Relaxed structures from a DFT study of interstitial Si at the Si core of the Frank partial of vacancy type in SiC (P63mc)

They can include metastable forms and reference structures, such as a clean host or a free molecule. Learned potentials proposed many of the starting structures, and made any amorphous part.

The defect in the dipole's cell (C360Si361), relaxed in r2SCAN:
721
Lattice="15.9459 -19.0004 0.0069 16.0182 19.0004 0.1043 0 0 12.3107" pbc="T T T"
Si 21.267 -10.882 0.049
C 15.938 -9.073 0.035
Si 14.179 -8.368 0.029
C 21.255 -8.994 0.055
Si 19.476 -8.432 0.05
Si 24.803 -8.043 0.072
C 14.195 -6.49 0.05
C 19.483 -6.543 0.067
C 24.807 -6.172 0.073
Si 15.981 -5.931 0.064
Si 21.239 -5.862 0.071
C 16.025 -4.061 0.093
C 21.256 -3.994 0.083
C 10.707 -3.71 0.066
Si 17.787 -3.437 0.094
Si 12.544 -3.338 0.096
Si 22.999 -3.318 0.076
C 17.848 -1.564 0.126
Si 16.112 -0.935 0.139
Si 21.366 -0.903 0.102
C 21.325 0.931 0.124
Si 19.555 1.555 0.131
C 8.984 2.865 0.119
C 14.282 3.41 0.148
C 19.484 3.426 0.119
Si 10.727 3.745 0.148
Si 21.239 3.994 0.114
Si 16.019 4.058 0.133
C 10.686 5.604 0.113
Si 7.12 5.748 0.07
C 16.004 5.931 0.113
C 21.271 5.858 0.102
Si 12.454 6.373 0.114
Si 17.764 6.575 0.105
C 7.129 7.656 0.069
C 12.469 8.25 0.097
C 17.768 8.466 0.09
Si 10.661 8.676 0.091
Si 15.992 9.077 0.091
C 10.666 10.554 0.078
Si 14.183 11.546 0.078
C 12.679 -1.513 0.17
Si 10.972 -0.87 0.225
C 16.106 0.929 0.159
Si 14.373 1.55 0.187
C 11.033 0.918 0.282
Si 9.216 1.024 0.393
Si 6.362 0.23 1.23
C 8 -3.319 1.413
Si 4.469 -2.306 1.432
C 4.508 -0.357 1.36
C 16.794 -16.753 1.493
C 18.623 -14.198 1.531
C 13.24 -14.038 1.524
Si 15.038 -13.487 1.53
C 9.731 -11.098 1.533
Si 13.288 -10.824 1.548
C 7.948 -8.383 1.513
Si 11.514 -8.149 1.547
C 6.169 -5.673 1.487
Si 7.973 -5.225 1.471
C 2.644 -2.904 1.464
Si 0.81 0.322 1.456
C 6.353 2.286 1.486
Si 2.674 2.879 1.485
Si 20.411 -13.516 1.555
C 15.045 -11.569 1.552
C 20.404 -11.586 1.579
Si 18.611 -10.994 1.568
C 18.601 -9.094 1.584
C 13.267 -8.932 1.562
C 23.927 -8.748 1.608
Si 16.832 -8.456 1.58
Si 22.121 -8.304 1.599
C 16.845 -6.566 1.6
C 22.121 -6.435 1.609
C 11.518 -6.268 1.561
Si 18.612 -5.933 1.608
Si 13.337 -5.834 1.591
Si 23.871 -5.712 1.612
C 18.647 -4.059 1.627
C 13.392 -3.986 1.63
C 23.848 -3.893 1.616
Si 15.174 -3.42 1.635
Si 20.399 -3.396 1.625
Si 9.817 -3.012 1.608
Si 25.504 -2.979 1.615
C 29.124 -2.94 1.604
C 20.493 -1.531 1.64
Si 24.241 -1.102 1.611
C 30.916 -0.31 1.587
C 25.367 0.425 1.569
Si 27.251 0.515 1.595
C 27.382 2.52 1.613
Si 29.201 3.027 1.612
Si 8.036 3.308 1.633
Si 23.874 3.799 1.622
C 8.029 5.219 1.62
C 23.932 5.648 1.62
C 18.634 5.935 1.642
Si 25.753 6.004 1.629
Si 9.775 6.095 1.645
Si 15.12 6.537 1.648
Si 20.408 6.516 1.634
C 9.797 7.977 1.63
Si 7.984 8.374 1.61
C 15.123 8.422 1.632
C 20.415 8.397 1.624
Si 23.995 8.729 1.624
Si 13.329 8.938 1.632
Si 18.655 9.08 1.625
C 13.323 10.837 1.617
C 18.647 10.977 1.613
Si 11.515 11.294 1.612
Si 22.206 11.418 1.611
Si 16.865 11.631 1.613
C 11.504 13.213 1.606
C 16.855 13.551 1.6
Si 13.23 14.081 1.604
Si 18.65 14.172 1.591
Si 14.99 16.75 1.588
C 15.254 -1.556 1.671
Si 13.533 -0.916 1.705
Si 18.725 -0.934 1.652
C 13.55 0.925 1.732
C 18.7 0.931 1.668
Si 22.214 1.505 1.728
Si 16.953 1.563 1.682
C 11.67 3.321 1.697
C 16.885 3.44 1.668
C 22.089 3.36 1.653
Si 13.399 3.99 1.682
Si 18.63 4.058 1.656
C 13.367 5.84 1.655
C 9.945 -1.18 1.794
Si 11.815 1.507 1.794
C 8.761 -0.071 2.043
C 7.285 -0.563 2.615
Si 7.185 -2.512 2.908
Si 3.583 0.306 2.931
C 14.054 -16.694 3.043
Si 15.886 -16.098 3.04
C 8.834 -5.951 3.028
Si 5.319 -4.947 3.019
C 5.353 -3.004 2.981
C 1.746 -0.326 2.975
Si 24.492 1.258 3.007
C 3.596 2.239 3.013
Si 5.41 2.91 3.035
C 15.92 -14.172 3.065
Si 17.719 -13.554 3.074
Si 12.384 -13.3 3.067
C 17.721 -11.635 3.101
C 12.385 -11.386 3.083
Si 15.945 -10.969 3.096
Si 21.267 -10.882 3.127
Si 10.638 -10.571 3.075
C 15.937 -9.074 3.113
C 21.255 -8.994 3.133
C 10.601 -8.68 3.081
Si 14.179 -8.368 3.107
Si 19.476 -8.432 3.128
Si 24.803 -8.044 3.149
Si 8.849 -7.849 3.052
C 14.194 -6.49 3.128
C 19.483 -6.544 3.145
C 24.807 -6.173 3.15
Si 15.98 -5.931 3.142
Si 21.238 -5.862 3.149
Si 10.661 -5.574 3.1
C 10.707 -3.71 3.144
Si 28.176 -2.34 3.146
C 28.093 -0.276 3.142
Si 29.991 0.351 3.133
C 5.387 4.874 3.087
Si 7.119 5.748 3.147
C 7.129 7.655 3.147
C 10.666 10.552 3.147
Si 19.543 11.588 3.149
C 14.164 13.484 3.138
C 19.536 13.507 3.133
Si 15.943 14.182 3.135
C 15.925 16.111 3.12
Si 17.746 16.748 3.104
Si 26.531 -5.274 3.152
C 16.024 -4.061 3.169
C 21.253 -3.995 3.162
Si 17.786 -3.437 3.167
Si 12.544 -3.338 3.173
Si 22.995 -3.315 3.156
C 26.498 -3.336 3.158
C 17.844 -1.564 3.177
C 12.68 -1.513 3.248
C 23.162 -1.418 3.162
Si 16.109 -0.935 3.202
Si 21.351 -0.906 3.188
C 16.103 0.93 3.217
C 21.263 0.925 3.241
Si 19.522 1.555 3.216
C 8.985 2.865 3.197
C 24.697 3.093 3.151
Si 26.546 3.322 3.155
C 14.281 3.41 3.222
C 19.476 3.428 3.195
Si 10.727 3.745 3.225
Si 21.231 4.002 3.182
Si 16.017 4.058 3.204
C 26.602 5.246 3.165
C 10.686 5.604 3.191
C 16.003 5.931 3.186
C 21.267 5.862 3.169
Si 23.068 6.339 3.157
Si 12.455 6.372 3.19
Si 17.763 6.575 3.177
C 12.469 8.249 3.174
C 23.075 8.211 3.16
C 17.768 8.466 3.165
Si 10.661 8.674 3.165
Si 21.32 8.962 3.16
Si 15.993 9.077 3.168
C 21.308 10.85 3.151
C 15.981 10.978 3.154
Si 14.183 11.545 3.152
Si 10.972 -0.87 3.303
Si 14.371 1.551 3.254
C 11.033 0.918 3.359
Si 9.216 1.024 3.471
Si 6.361 0.23 4.308
C 4.504 -0.357 4.437
Si 7.973 -5.225 4.549
C 8.001 -3.319 4.491
C 2.641 -2.903 4.54
Si 4.467 -2.306 4.509
Si 0.827 0.322 4.524
C 16.799 -16.752 4.569
C 18.625 -14.197 4.609
C 13.236 -14.04 4.602
Si 15.036 -13.488 4.608
Si 20.412 -13.514 4.633
C 15.044 -11.57 4.63
C 9.732 -11.101 4.611
Si 18.611 -10.993 4.646
Si 13.287 -10.825 4.626
C 13.266 -8.933 4.64
C 7.947 -8.387 4.59
Si 11.514 -8.15 4.626
C 11.519 -6.268 4.639
C 6.169 -5.674 4.565
C 30.957 -0.31 4.645
C 6.353 2.286 4.564
Si 2.676 2.881 4.562
C 20.405 -11.583 4.658
C 18.601 -9.094 4.662
C 23.928 -8.747 4.686
Si 16.831 -8.457 4.658
Si 22.121 -8.303 4.676
C 16.843 -6.568 4.679
C 22.121 -6.435 4.687
Si 18.608 -5.937 4.686
Si 13.337 -5.834 4.669
Si 23.871 -5.715 4.688
C 18.637 -4.065 4.705
C 13.393 -3.985 4.707
C 23.844 -3.898 4.695
Si 15.175 -3.418 4.712
Si 20.383 -3.406 4.7
Si 9.817 -3.012 4.686
Si 25.503 -2.998 4.713
C 29.145 -2.949 4.67
C 15.262 -1.554 4.745
C 20.422 -1.546 4.686
Si 24.209 -1.114 4.725
Si 18.68 -0.932 4.713
C 25.239 0.459 4.665
Si 27.208 0.536 4.68
C 18.639 0.932 4.733
C 27.369 2.517 4.69
Si 29.197 3.024 4.689
Si 8.037 3.309 4.711
C 16.873 3.443 4.743
C 22.059 3.398 4.727
Si 23.857 3.823 4.68
Si 18.617 4.066 4.728
C 8.03 5.219 4.698
C 23.924 5.663 4.689
C 13.368 5.84 4.732
C 18.631 5.94 4.717
Si 25.751 6.001 4.706
Si 9.776 6.096 4.723
Si 15.122 6.535 4.724
Si 20.405 6.52 4.707
C 9.798 7.979 4.708
Si 7.984 8.374 4.688
C 15.127 8.418 4.71
C 20.415 8.399 4.7
Si 23.994 8.723 4.702
Si 13.334 8.932 4.71
Si 18.654 9.081 4.702
C 13.331 10.827 4.693
C 18.646 10.978 4.69
Si 11.525 11.275 4.678
Si 22.205 11.417 4.688
Si 16.864 11.631 4.69
C 11.524 13.174 4.659
C 16.851 13.552 4.677
Si 13.236 14.071 4.673
Si 18.648 14.172 4.668
Si 15.003 16.748 4.657
Si 13.537 -0.915 4.781
C 13.553 0.926 4.807
Si 22.088 1.549 4.818
Si 16.917 1.567 4.752
C 11.67 3.321 4.774
Si 13.399 3.99 4.759
C 9.946 -1.18 4.872
Si 11.817 1.507 4.87
C 8.762 -0.071 5.121
C 7.285 -0.562 5.693
Si 7.185 -2.511 5.985
Si 3.583 0.306 6.011
Si 24.225 1.367 5.985
C 14.065 -16.688 6.117
Si 15.893 -16.092 6.116
C 15.923 -14.169 6.142
Si 12.379 -13.304 6.144
Si 8.848 -7.851 6.129
C 8.834 -5.951 6.106
Si 5.318 -4.947 6.096
C 5.352 -3.004 6.058
C 1.745 -0.325 6.056
C 3.597 2.24 6.091
Si 5.411 2.91 6.112
Si 17.721 -13.552 6.152
C 17.721 -11.634 6.179
C 12.383 -11.389 6.161
Si 15.945 -10.97 6.174
Si 21.269 -10.879 6.206
Si 10.636 -10.573 6.154
C 15.937 -9.075 6.191
C 21.257 -8.987 6.214
C 10.601 -8.681 6.159
Si 14.178 -8.368 6.184
Si 19.476 -8.432 6.207
Si 24.802 -8.044 6.229
C 14.194 -6.49 6.206
C 19.482 -6.545 6.224
C 24.811 -6.172 6.226
Si 15.979 -5.93 6.219
Si 21.237 -5.862 6.227
Si 10.661 -5.573 6.177
Si 26.557 -5.332 6.202
C 16.022 -4.06 6.247
C 21.246 -4.001 6.243
C 10.708 -3.709 6.221
Si 17.782 -3.436 6.246
C 26.559 -3.448 6.18
Si 22.981 -3.313 6.224
Si 28.204 -2.363 6.211
C 22.989 -1.455 6.166
Si 21.229 -0.911 6.22
C 28.219 -0.252 6.159
Si 30.053 0.356 6.177
C 24.675 3.127 6.206
Si 26.523 3.307 6.222
C 5.388 4.874 6.164
C 26.598 5.234 6.246
Si 7.12 5.748 6.225
C 21.259 5.873 6.25
Si 23.065 6.332 6.24
C 7.129 7.656 6.224
C 23.075 8.206 6.24
C 17.769 8.467 6.244
Si 10.662 8.676 6.244
Si 21.32 8.96 6.238
Si 15.993 9.076 6.246
C 10.668 10.557 6.226
C 21.307 10.849 6.229
C 15.981 10.978 6.232
Si 14.182 11.542 6.23
Si 19.542 11.587 6.227
C 14.16 13.483 6.218
C 19.535 13.507 6.21
Si 15.941 14.183 6.214
C 15.924 16.112 6.2
Si 17.746 16.75 6.183
Si 12.545 -3.337 6.251
C 17.844 -1.562 6.264
C 12.684 -1.511 6.325
Si 16.107 -0.932 6.285
C 16.093 0.933 6.301
C 21.133 0.927 6.28
Si 14.365 1.551 6.335
Si 19.436 1.567 6.276
C 8.986 2.865 6.275
C 14.278 3.411 6.301
C 19.453 3.438 6.271
Si 10.728 3.745 6.303
Si 21.209 4.022 6.259
Si 16.014 4.06 6.283
C 10.687 5.604 6.269
C 16.004 5.931 6.265
Si 12.456 6.372 6.269
Si 17.763 6.576 6.256
C 12.47 8.249 6.252
Si 10.975 -0.869 6.38
C 11.036 0.919 6.437
Si 9.218 1.024 6.549
Si 6.362 0.23 7.386
C 4.505 -0.356 7.515
C 16.802 -16.75 7.648
C 6.168 -5.674 7.642
Si 7.973 -5.225 7.626
C 8.001 -3.319 7.568
C 2.641 -2.903 7.619
Si 4.467 -2.305 7.587
Si 25.8 -0.855 7.601
Si 0.824 0.324 7.61
C 6.353 2.287 7.642
Si 2.678 2.881 7.64
C 18.625 -14.196 7.687
C 13.235 -14.043 7.68
Si 15.037 -13.489 7.685
Si 20.412 -13.514 7.71
C 15.043 -11.571 7.708
C 20.405 -11.584 7.735
C 9.727 -11.107 7.689
Si 18.611 -10.993 7.723
Si 13.286 -10.826 7.703
C 18.6 -9.094 7.739
C 13.266 -8.934 7.717
Si 16.83 -8.457 7.735
C 7.947 -8.387 7.668
Si 11.514 -8.15 7.702
C 11.519 -6.267 7.716
Si 13.337 -5.833 7.746
C 30.946 -0.305 7.739
Si 18.647 14.173 7.746
Si 15.003 16.752 7.741
C 23.93 -8.747 7.764
Si 22.13 -8.289 7.754
C 16.842 -6.568 7.756
C 22.142 -6.409 7.764
Si 18.606 -5.936 7.763
Si 23.901 -5.665 7.765
C 18.634 -4.063 7.783
C 13.393 -3.984 7.786
C 23.915 -3.797 7.769
Si 15.175 -3.418 7.792
Si 20.38 -3.405 7.782
Si 25.685 -3.055 7.764
Si 9.818 -3.012 7.764
C 29.14 -2.948 7.758
C 15.263 -1.553 7.829
C 20.433 -1.54 7.798
Si 18.68 -0.929 7.81
Si 23.64 -0.849 7.77
Si 27.499 0.532 7.765
C 18.627 0.936 7.828
C 23.658 0.95 7.777
Si 21.939 1.549 7.811
Si 16.907 1.568 7.842
C 27.359 2.502 7.77
Si 29.207 3.026 7.767
Si 8.038 3.309 7.789
C 16.869 3.444 7.825
C 22.034 3.388 7.799
Si 23.846 3.783 7.777
Si 13.4 3.99 7.839
Si 18.611 4.068 7.813
C 8.03 5.22 7.776
C 23.917 5.637 7.779
C 13.368 5.84 7.811
C 18.629 5.942 7.799
Si 25.744 5.992 7.783
Si 9.777 6.096 7.801
Si 15.122 6.535 7.804
Si 20.403 6.523 7.791
C 9.799 7.98 7.786
Si 7.984 8.375 7.766
C 15.127 8.419 7.788
C 20.415 8.401 7.78
Si 23.993 8.723 7.78
Si 13.334 8.933 7.788
Si 18.654 9.081 7.781
C 13.33 10.829 7.773
C 18.645 10.978 7.769
Si 11.523 11.279 7.768
Si 22.205 11.416 7.766
Si 16.863 11.631 7.768
C 11.514 13.185 7.761
C 16.85 13.553 7.755
Si 13.233 14.07 7.758
C 9.947 -1.18 7.949
Si 13.538 -0.915 7.862
C 13.553 0.927 7.891
C 11.671 3.321 7.854
Si 11.817 1.507 7.951
C 8.763 -0.07 8.199
C 7.286 -0.562 8.77
C 5.353 -3.003 9.136
Si 7.185 -2.511 9.063
C 1.746 -0.324 9.138
Si 3.583 0.307 9.09
C 14.067 -16.689 9.198
Si 15.895 -16.092 9.194
C 15.923 -14.169 9.22
Si 17.721 -13.552 9.229
Si 12.381 -13.302 9.222
C 12.384 -11.388 9.238
Si 10.637 -10.573 9.228
C 10.601 -8.681 9.235
Si 8.848 -7.85 9.206
C 8.834 -5.951 9.183
Si 5.318 -4.947 9.174
C 3.598 2.24 9.169
Si 5.411 2.91 9.19
C 5.388 4.874 9.242
C 17.721 -11.634 9.256
Si 15.945 -10.969 9.251
Si 21.269 -10.879 9.28
C 15.937 -9.074 9.268
C 21.258 -8.987 9.285
Si 14.178 -8.368 9.262
Si 19.476 -8.431 9.282
Si 24.803 -8.041 9.302
C 14.194 -6.49 9.283
C 19.483 -6.544 9.298
C 24.812 -6.168 9.305
Si 15.979 -5.93 9.297
Si 21.238 -5.862 9.304
Si 10.661 -5.573 9.255
Si 26.556 -5.319 9.329
C 16.023 -4.06 9.326
C 21.25 -4 9.313
C 10.708 -3.709 9.299
Si 17.784 -3.436 9.328
C 26.558 -3.421 9.347
Si 12.545 -3.337 9.329
Si 22.987 -3.317 9.318
Si 28.211 -2.357 9.307
C 28.231 -0.261 9.342
Si 30.058 0.355 9.313
C 24.681 3.137 9.342
Si 26.529 3.312 9.322
Si 21.214 4.017 9.344
C 26.601 5.238 9.318
C 10.687 5.604 9.347
Si 7.12 5.749 9.302
C 16.004 5.931 9.346
C 21.261 5.871 9.332
Si 23.066 6.333 9.321
Si 12.455 6.372 9.347
Si 17.764 6.576 9.338
C 7.129 7.656 9.302
C 12.47 8.25 9.33
C 23.075 8.207 9.318
C 17.769 8.467 9.324
Si 10.661 8.677 9.324
Si 21.32 8.96 9.318
Si 15.993 9.076 9.324
C 10.668 10.557 9.311
C 21.307 10.849 9.307
C 15.981 10.978 9.311
Si 14.182 11.543 9.31
Si 19.542 11.587 9.305
C 14.16 13.484 9.301
C 19.535 13.507 9.288
Si 15.941 14.183 9.294
C 15.924 16.113 9.281
Si 17.746 16.75 9.263
C 17.847 -1.561 9.357
C 12.683 -1.512 9.404
C 23.008 -1.459 9.381
Si 16.11 -0.933 9.371
Si 21.244 -0.909 9.371
C 16.099 0.933 9.394
C 21.16 0.928 9.362
Si 14.368 1.551 9.421
Si 19.455 1.565 9.371
C 8.985 2.865 9.353
C 14.279 3.41 9.382
C 19.458 3.436 9.352
Si 10.728 3.746 9.382
Si 16.016 4.059 9.367
Si 10.974 -0.87 9.458
C 11.036 0.918 9.516
Si 24.25 1.373 9.53
Si 9.218 1.024 9.627
Si 6.361 0.23 10.464
C 8 -3.319 10.646
C 4.504 -0.356 10.594
C 16.801 -16.751 10.727
C 7.947 -8.386 10.745
C 6.169 -5.674 10.719
Si 7.973 -5.225 10.703
C 2.641 -2.903 10.698
Si 4.467 -2.305 10.665
Si 0.829 0.323 10.697
C 6.353 2.287 10.719
Si 2.677 2.881 10.718
C 18.625 -14.197 10.764
C 13.238 -14.039 10.757
Si 15.037 -13.487 10.763
Si 20.412 -13.514 10.787
C 15.045 -11.57 10.786
C 20.405 -11.583 10.811
C 9.733 -11.099 10.766
Si 18.611 -10.993 10.801
Si 13.287 -10.825 10.78
C 18.601 -9.093 10.816
C 13.266 -8.933 10.794
C 23.928 -8.746 10.841
Si 16.831 -8.456 10.812
Si 22.121 -8.303 10.832
Si 11.514 -8.15 10.78
C 16.844 -6.567 10.833
C 22.122 -6.435 10.841
C 11.519 -6.268 10.794
Si 18.61 -5.936 10.84
Si 13.337 -5.834 10.824
Si 23.872 -5.716 10.846
C 23.849 -3.899 10.846
Si 9.817 -3.012 10.841
Si 25.506 -2.996 10.827
C 29.146 -2.947 10.847
Si 24.218 -1.116 10.813
C 30.961 -0.31 10.836
C 25.306 0.433 10.778
Si 27.244 0.527 10.816
Si 22.142 1.541 10.831
C 27.377 2.517 10.845
Si 29.202 3.026 10.845
Si 7.984 8.375 10.843
C 18.646 10.978 10.847
Si 22.206 11.417 10.844
Si 16.864 11.631 10.847
C 16.851 13.553 10.834
Si 13.237 14.074 10.844
Si 18.648 14.173 10.824
Si 15.006 16.749 10.827
C 18.641 -4.063 10.86
C 13.393 -3.985 10.864
Si 15.175 -3.419 10.87
Si 20.389 -3.402 10.863
C 15.262 -1.555 10.91
C 20.437 -1.541 10.908
Si 13.537 -0.916 10.941
Si 18.691 -0.932 10.905
C 18.664 0.933 10.923
Si 16.932 1.566 10.931
Si 8.037 3.309 10.866
C 11.671 3.321 10.932
C 16.879 3.442 10.907
C 22.07 3.392 10.875
Si 23.86 3.831 10.873
Si 13.4 3.99 10.918
Si 18.623 4.063 10.896
C 8.03 5.219 10.853
C 23.926 5.667 10.869
C 13.368 5.84 10.889
C 18.633 5.938 10.88
Si 25.753 6.003 10.861
Si 9.776 6.096 10.878
Si 15.121 6.535 10.883
Si 20.408 6.517 10.874
C 9.798 7.979 10.864
C 15.126 8.419 10.866
C 20.416 8.398 10.86
Si 23.994 8.724 10.858
Si 13.333 8.934 10.866
Si 18.655 9.08 10.86
C 13.33 10.829 10.852
Si 11.523 11.28 10.855
C 11.521 13.183 10.859
C 9.945 -1.18 11.026
C 13.553 0.926 10.971
Si 11.817 1.507 11.03
C 8.761 -0.071 11.276
C 7.285 -0.562 11.848
Si 7.185 -2.512 12.141
C 5.353 -3.004 12.213
C 1.747 -0.325 12.22
Si 3.583 0.306 12.17
C 3.596 2.239 12.248
C 14.056 -16.693 12.274
Si 15.887 -16.097 12.271
C 15.921 -14.172 12.297
Si 17.719 -13.554 12.307
Si 12.385 -13.3 12.3
C 17.721 -11.635 12.333
C 12.385 -11.387 12.316
Si 15.946 -10.968 12.329
Si 10.638 -10.57 12.308
C 10.602 -8.679 12.313
Si 8.849 -7.849 12.284
C 8.834 -5.951 12.26
Si 10.661 -5.574 12.332
Si 5.319 -4.947 12.251
Si 5.41 2.91 12.268
C 5.387 4.874 12.319
Si 17.747 16.749 12.343
Si 26.531 -5.272 12.385
C 26.499 -3.334 12.379
Si 28.18 -2.34 12.374
C 23.172 -1.42 12.382
C 28.105 -0.276 12.361
Si 29.997 0.351 12.361
Si 24.593 1.235 12.376
C 24.696 3.082 12.388
Si 26.554 3.322 12.39
C 26.602 5.245 12.398
Si 23.068 6.342 12.403
C 23.075 8.213 12.398
Si 21.32 8.963 12.396
C 21.307 10.851 12.385
C 15.981 10.979 12.388
Si 19.543 11.588 12.382
C 14.163 13.485 12.381
C 19.536 13.507 12.365
Si 15.943 14.183 12.373
C 15.926 16.111 12.363
